Relaxed structures from a DFT study of antisite disorder in RhSi (P213); long-range order parameter 0.75, where 1 is ordered and 0 random

They can include metastable forms, forms that only their symmetry keeps from distorting, and reference structures, such as a clean host or a free molecule. Many lattices were held, and may come from another functional. Learned potentials proposed many of the starting structures, and made any amorphous part.

A periodic cell (96 Rh and 96 Si atoms), relaxed in PBEsol with the lattice free:
192
Lattice="4.722 -9.3718 4.5953 14.3265 4.8414 0.1504 0.0772 5.0601 14.4625" pbc="T T T"
Si 10.963 3.12 0.597
Si 5.357 1.226 0.682
Si 8.041 0.726 1.647
Rh 8.859 3.045 1.637
Si 2.847 0.656 1.684
Rh 3.842 -1.66 1.783
Si 12.964 0.88 2.15
Rh 14.089 3.065 2.119
Rh 11.526 4.096 2.683
Rh 0.683 0.78 2.874
Si 5.386 -3.186 3.021
Rh 11.117 -0.46 2.967
Si 10.395 1.835 3.124
Si 1.765 -1.236 3.181
Si 6.565 -0.796 3.23
Rh 16.302 -0.41 3.174
Si 5.552 1.99 3.392
Si 10.19 -2.943 3.459
Si 14.935 1.41 3.705
Si 4.141 -5.457 3.937
Si 8.828 -5.267 3.932
Rh 7.731 1.348 3.868
Rh 7.801 -2.931 4.019
Rh 17.544 -2.912 4.022
Si 4.061 -0.757 3.983
Rh 3.204 1.701 4.008
Rh 12.432 -3.071 4.091
Si 8.922 -0.747 4.059
Rh 13.658 -0.535 4.054
Rh 3.067 -2.945 4.258
Si 13.444 4.271 4.27
Rh 12.565 2.081 4.452
Rh 9.471 3.659 4.456
Rh 5.611 -9.013 4.74
Rh 14.946 -3.959 5.095
Si 15.926 -1.53 5.235
Rh 10.153 0.766 5.249
Si 11.107 -5.699 5.295
Rh 5.58 0.302 5.254
Si 6.521 -6.194 5.373
Si 11.653 -1.157 5.356
Rh 5.544 -3.985 5.455
Rh 6.003 2.946 5.527
Rh 1.067 0.538 5.567
Si 6.599 -1.714 5.824
Si 1.817 -1.731 5.86
Si 1.966 2.709 5.968
Si 11.189 3.362 5.998
Rh 15.173 0.838 6.104
Si 12.797 5.98 6.149
Rh 4.243 -6.356 6.213
Si 17.746 -3.821 6.209
Si 8.346 2.112 6.242
Rh 8.853 -6.268 6.282
Si 12.755 -3.923 6.317
Si 3.386 0.602 6.298
Si 7.901 -3.98 6.355
Rh 8.948 -1.73 6.362
Rh 13.908 -1.843 6.469
Si 3.291 -4.027 6.624
Rh 4.241 -1.688 6.621
Rh 13.85 3.363 6.687
Si 12.624 1.196 6.806
Rh 3.909 2.796 7.183
Rh 9.087 4.102 7.317
Si 5.983 1.659 7.521
Rh 11.138 -5.142 7.559
Si 15.836 -0.977 7.596
Rh 11.269 -0.735 7.669
Rh 10.423 1.799 7.675
Si 5.662 -3.258 7.828
Si 14.893 -3.518 7.911
Si 10.277 -2.931 7.942
Rh 11.77 4.695 7.868
Rh 2.042 -0.651 8.004
Rh 6.598 -0.581 7.97
Si 14.37 5.487 8.037
Si 5.834 -6.381 8.065
Rh 6.238 4.234 8.107
Si 8.999 -0.142 8.236
Si 15.043 1.992 8.225
Rh 17.207 -2.736 8.486
Rh 12.653 -3.014 8.646
Rh 13.8 -0.165 8.575
Si 8.863 -5.29 8.658
Rh 7.841 -3.04 8.686
Rh 3.348 -3.1 8.931
Si 4.371 -0.879 8.895
Si 3.1 1.359 8.868
Rh 7.847 1.998 8.926
Rh 12.666 2.381 9.143
Si 4.021 4.072 9.105
Rh 12.713 6.928 9.221
Si 8.166 4.914 9.321
Si 17.947 -0.655 9.456
Si 10.355 3.174 9.497
Rh 5.789 -4.654 9.748
Si 11.762 -1.145 10.013
Si 12.915 4.615 10.015
Si 12.31 -4.814 10.091
Si 15.564 -1.031 10.086
Si 1.727 3.309 10.135
Rh 10.081 -3.776 10.17
Rh 5.244 1.103 10.197
Rh 10.381 5.445 10.204
Rh 15.148 -3.377 10.345
Si 6.541 -1.29 10.324
Rh 10.214 0.711 10.302
Rh 15.349 5.74 10.316
Rh 14.964 1.466 10.426
Si 6.332 3.354 10.352
Si 16.27 3.433 10.521
Si 7.904 -3.848 10.928
Si 7.899 0.967 11.08
Rh 4.316 -1.353 11.238
Si 12.544 1.291 11.187
Rh 7.826 6.108 11.314
Rh 13.687 -0.739 11.372
Rh 17.065 0.252 11.45
Si 3.177 1.16 11.389
Rh 8.928 3.31 11.406
Rh 3.852 3.501 11.432
Rh 12.394 -2.953 11.471
Rh 8.632 -1.596 11.532
Rh 18.88 -1.705 11.591
Rh 14.06 8.257 11.573
Si 4.805 -3.531 11.658
Rh 13.59 3.328 11.903
Rh 12.418 5.888 12.008
Si 11.172 3.973 12.403
Si 9.904 6.419 12.449
Rh 6.368 4.21 12.536
Rh 6.572 -4.868 12.593
Si 10.395 -2.796 12.566
Si 15.334 -2.591 12.593
Rh 6.485 -0.204 12.643
Si 10.017 1.624 12.588
Si 15.596 1.998 12.649
Si 1.71 3.908 12.68
Rh 11.113 -0.473 12.769
Si 5.541 1.982 12.767
Rh 16.304 4.403 12.776
Si 14.669 6.247 12.845
Si 7.719 -2.897 13.428
Si 4.197 -0.629 13.609
Si 18.515 -0.364 13.63
Si 8.735 -0.339 13.601
Rh 15.624 -0.27 13.567
Si 13.352 0.26 13.579
Rh 13.383 -2.059 13.681
Rh 17.686 1.866 13.702
Rh 7.911 2.009 13.719
Rh 3.183 2.094 13.665
Si 8.441 4.357 13.678
Rh 11.945 2.102 13.868
Si 4.419 4.256 13.909
Si 13.577 8.953 13.906
Si 14.222 3.892 14.017
Rh 7.475 6.859 14.03
Rh 12.747 6.849 14.453
Rh 10.062 5.805 14.722
Rh 9.86 -3.546 14.83
Rh 5.81 -3.53 15.034
Si 11.287 -1.461 15
Si 6.564 -1.14 15.009
Rh 5.499 1.086 15.054
Si 1.779 3.234 15.144
Si 11.157 3.862 15.161
Rh 15.158 5.815 15.215
Si 10.173 1.224 15.378
Rh 6.459 4.213 15.353
Si 15.324 0.956 15.501
Rh 15.967 3.104 15.459
Si 16.178 -1.581 15.557
Si 3.183 0.914 15.765
Rh 8.961 -0.994 15.895
Rh 4.295 -1.294 15.996
Si 7.705 1.286 15.991
Rh 13.325 3.49 16.045
Rh 13.861 -0.803 16.103
Si 12.695 1.269 16.103
Si 17.796 1.291 16.104
Rh 9.014 3.294 16.131
Si 7.927 -3.499 16.168
Si 10.367 -2.734 17.12
Si 5.774 -2.616 17.321
Rh 11.186 -0.136 17.326
Rh 16.268 -0.149 17.396
Rh 6.606 -0.301 17.48
Si 14.985 2.579 17.64
Si 13.519 -0.348 18.373
Rh 8.103 -2.654 18.461

A periodic cell (96 Rh and 96 Si atoms), relaxed in PBEsol with the lattice free:
192
Lattice="0.0889 -9.5156 -9.5481 -0.0573 -9.4829 9.5153 -14.3169 -4.7261 0.1012" pbc="T T T"
Si -2.976 -11.073 -8.781
Si -13.626 -13.67 -8.298
Rh -1.572 -8.7 -7.837
Rh -0.686 -11.533 -7.67
Rh -5.21 -11.514 -7.579
Rh -10.505 -11.211 -7.362
Si -5.556 -13.775 -6.997
Si -3.208 -12.548 -6.779
Si -0.211 -7.102 -6.785
Rh -7.828 -14.947 -6.654
Rh -12.459 -15.074 -6.594
Si -12.094 -12.733 -6.646
Si -8.684 -12.601 -6.588
Rh -7.695 -10.394 -6.565
Si -3.775 -7.998 -6.441
Rh -3.036 -10.28 -6.189
Si -0.595 -9.929 -5.945
Si -10.163 -15.02 -5.731
Si -5.501 -10.17 -5.665
Si -10.279 -9.778 -5.575
Rh -6.514 -7.776 -5.313
Rh -5.245 -15.061 -5.052
Rh -1.765 -7.92 -5.076
Rh -1.662 -12.518 -4.995
Rh -6.173 -12.406 -4.944
Rh -11.04 -11.886 -4.69
Rh -13.416 -13.779 -4.292
Si -3.857 -13.314 -4.322
Si -8.105 -11.202 -4.266
Si -12.225 -15.845 -4.218
Si -7.673 -15.758 -4.175
Rh -8.857 -13.562 -4.236
Rh -13.522 -18.122 -3.983
Rh -4.308 -8.91 -4.033
Rh -8.834 -8.786 -3.962
Si -3.258 -6.288 -3.973
Si -3.418 -16.071 -3.837
Si -2.576 -10.503 -3.832
Rh -13.589 -8.681 -3.85
Si -12.906 -10.979 -3.59
Si -0.208 -11.129 -3.408
Rh -9.99 -16.059 -3.288
Si -11.21 -8.387 -3.32
Si -11.125 -18.12 -3.169
Si -1.754 -3.799 -3.163
Si -1.424 -13.965 -3.093
Si -6.225 -13.886 -3.077
Si -6.502 -8.689 -3.078
Rh -0.918 -6.135 -3.12
Rh -5.403 -6.58 -2.974
Si -5.704 -11.17 -2.925
Si -10.203 -10.536 -2.947
Rh -10.053 -6.419 -2.945
Rh -5.566 -16.589 -2.818
Si -11.283 -13.244 -2.847
Si -0.961 -8.63 -2.83
Si -3.638 -13.008 -1.962
Rh -7.969 -10.327 -1.951
Rh -12.381 -19.65 -1.938
Rh -12.463 -15.087 -1.946
Rh -7.89 -15.065 -1.814
Si -3.903 -7.975 -1.758
Rh -7.917 -19.844 -1.745
Si -8.847 -17.546 -1.663
Si -8.822 -12.801 -1.73
Rh -13.341 -12.348 -1.739
Rh -3.678 -10.566 -1.732
Si -8.58 -7.863 -1.682
Rh -3.166 -5.366 -1.721
Si -4.045 -3.075 -1.657
Si -13.61 -17.509 -1.572
Rh -2.641 -15.598 -1.611
Rh -12.053 -9.714 -1.564
Si -13.623 -7.652 -1.435
Rh -7.847 -5.539 -1.336
Rh -12.013 -5.709 -1.181
Si -10.276 -15.069 -1.089
Rh -0.824 -10.458 -1.15
Rh -5.182 -14.596 -1.001
Si -0.229 -15.206 -0.926
Rh -1.5 -13.153 -0.859
Rh -6.633 -12.411 -0.921
Si -0.75 -5.51 -0.875
Si -10.872 -7.744 -0.765
Si -5.472 -5.449 -0.839
Si -4.559 -16.836 -0.673
Rh -1.739 -7.699 -0.746
Rh -1.656 -3.146 -0.738
Rh -6.291 -3.028 -0.658
Rh -11.316 -17.293 -0.581
Rh -6.48 -7.93 -0.644
Si -2.263 -17.684 -0.489
Rh -11.014 -12.738 -0.488
Si -10.037 -10.638 -0.531
Si -5.76 -10.245 -0.508
Rh -6.778 -17.477 -0.412
Si -10.817 -19.938 -0.151
Si -9.894 -4.85 -0.172
Si -13.125 -15.872 0.267
Rh -8.796 -21.443 0.399
Si -6.732 -19.827 0.399
Rh -3.946 -12.579 0.374
Si -12.843 -11.293 0.357
Rh -4.058 -8.751 0.45
Rh -9.086 -18.576 0.51
Si -7.042 -15.244 0.46
Si -2.634 -10.704 0.476
Rh -9.053 -8.838 0.59
Rh -12.952 -20.929 0.698
Rh -9.017 -14.092 0.692
Rh -13.545 -8.919 0.676
Si -3.18 -6.411 0.693
Rh -3.961 -4.125 0.663
Rh -4.286 -18.548 0.83
Si -3.635 -14.876 0.832
Si -8.003 -6.65 0.793
Si -12.858 -6.572 0.84
Si -7.489 -4.237 0.858
Rh -13.57 -18.171 1.006
Si -9.69 -16.293 1
Rh -1.376 -15.455 1.025
Rh -13.304 -13.672 1.074
Si -7.577 -11.56 1.051
Si -1.42 -8.69 1.397
Si -1.548 -4.256 1.366
Si -1.805 -13.156 1.588
Si -11.257 -8.899 1.636
Rh -10.314 -6.569 1.568
Rh -5.42 -6.471 1.608
Rh -0.591 -6.5 1.591
Rh -6.116 -13.434 1.707
Si -6.32 -8.678 1.695
Si -11.331 -18.263 1.811
Rh -9.883 -11.458 1.756
Rh -0.593 -11.058 1.81
Rh -5.33 -10.836 1.809
Rh -5.359 -16.106 1.949
Si -11.065 -13.514 1.915
Si -7.223 -17.67 1.954
Rh -3 -9.716 2.738
Rh -9.364 -17.34 2.993
Si -4.03 -12.669 2.961
Rh -7.814 -10.098 2.967
Rh -2.867 -5.398 2.994
Rh -7.819 -15.036 3.055
Si -13.444 -12.438 3.116
Si -8.816 -7.903 3.133
Rh -3.077 -14.996 3.242
Si -12.942 -14.947 3.199
Si -8.337 -12.723 3.173
Rh -12.744 -10.133 3.195
Si -13.808 -17.496 3.272
Si -13.568 -7.917 3.273
Si -4.144 -7.651 3.28
Rh -12.865 -19.714 3.446
Si -10.161 -15.072 3.681
Si -10.253 -10.248 3.716
Rh -1.788 -12.523 3.921
Rh -6.163 -12.161 4.05
Rh -11.106 -7.924 3.959
Si -0.755 -5.633 4.05
Si -5.6 -14.844 4.147
Si -1.127 -10.182 4.113
Si -5.204 -9.965 4.09
Rh -11.734 -16.796 4.158
Si -0.917 -14.802 4.208
Rh -11.271 -12.321 4.207
Rh -6.618 -7.968 4.158
Rh -1.956 -7.723 4.389
Rh -13.654 -13.631 5.131
Rh -9.126 -13.545 5.31
Rh -3.171 -10.295 5.322
Rh -4.034 -13.348 5.419
Si -12.824 -11.096 5.421
Si -7.863 -15.645 5.509
Rh -9.072 -9.251 5.475
Si -7.778 -11.445 5.59
Si -12.755 -15.708 6.001
Rh -6.603 -13.635 6.233
Si -11.318 -13.704 6.272
Si -10.307 -11.219 6.347
Si -6.792 -9.052 6.288
Rh -0.711 -11.167 6.405
Rh -5.496 -11.085 6.473
Rh -0.46 -6.761 6.505
Si -1.462 -8.937 6.59
Si -4.4 -8.99 6.742
Si -8.516 -12.764 7.676
Rh -3.042 -10.253 8.047
Si -13.439 -12.809 8.228
Rh -11.09 -12.502 8.3
Rh -0.455 -9.913 8.861
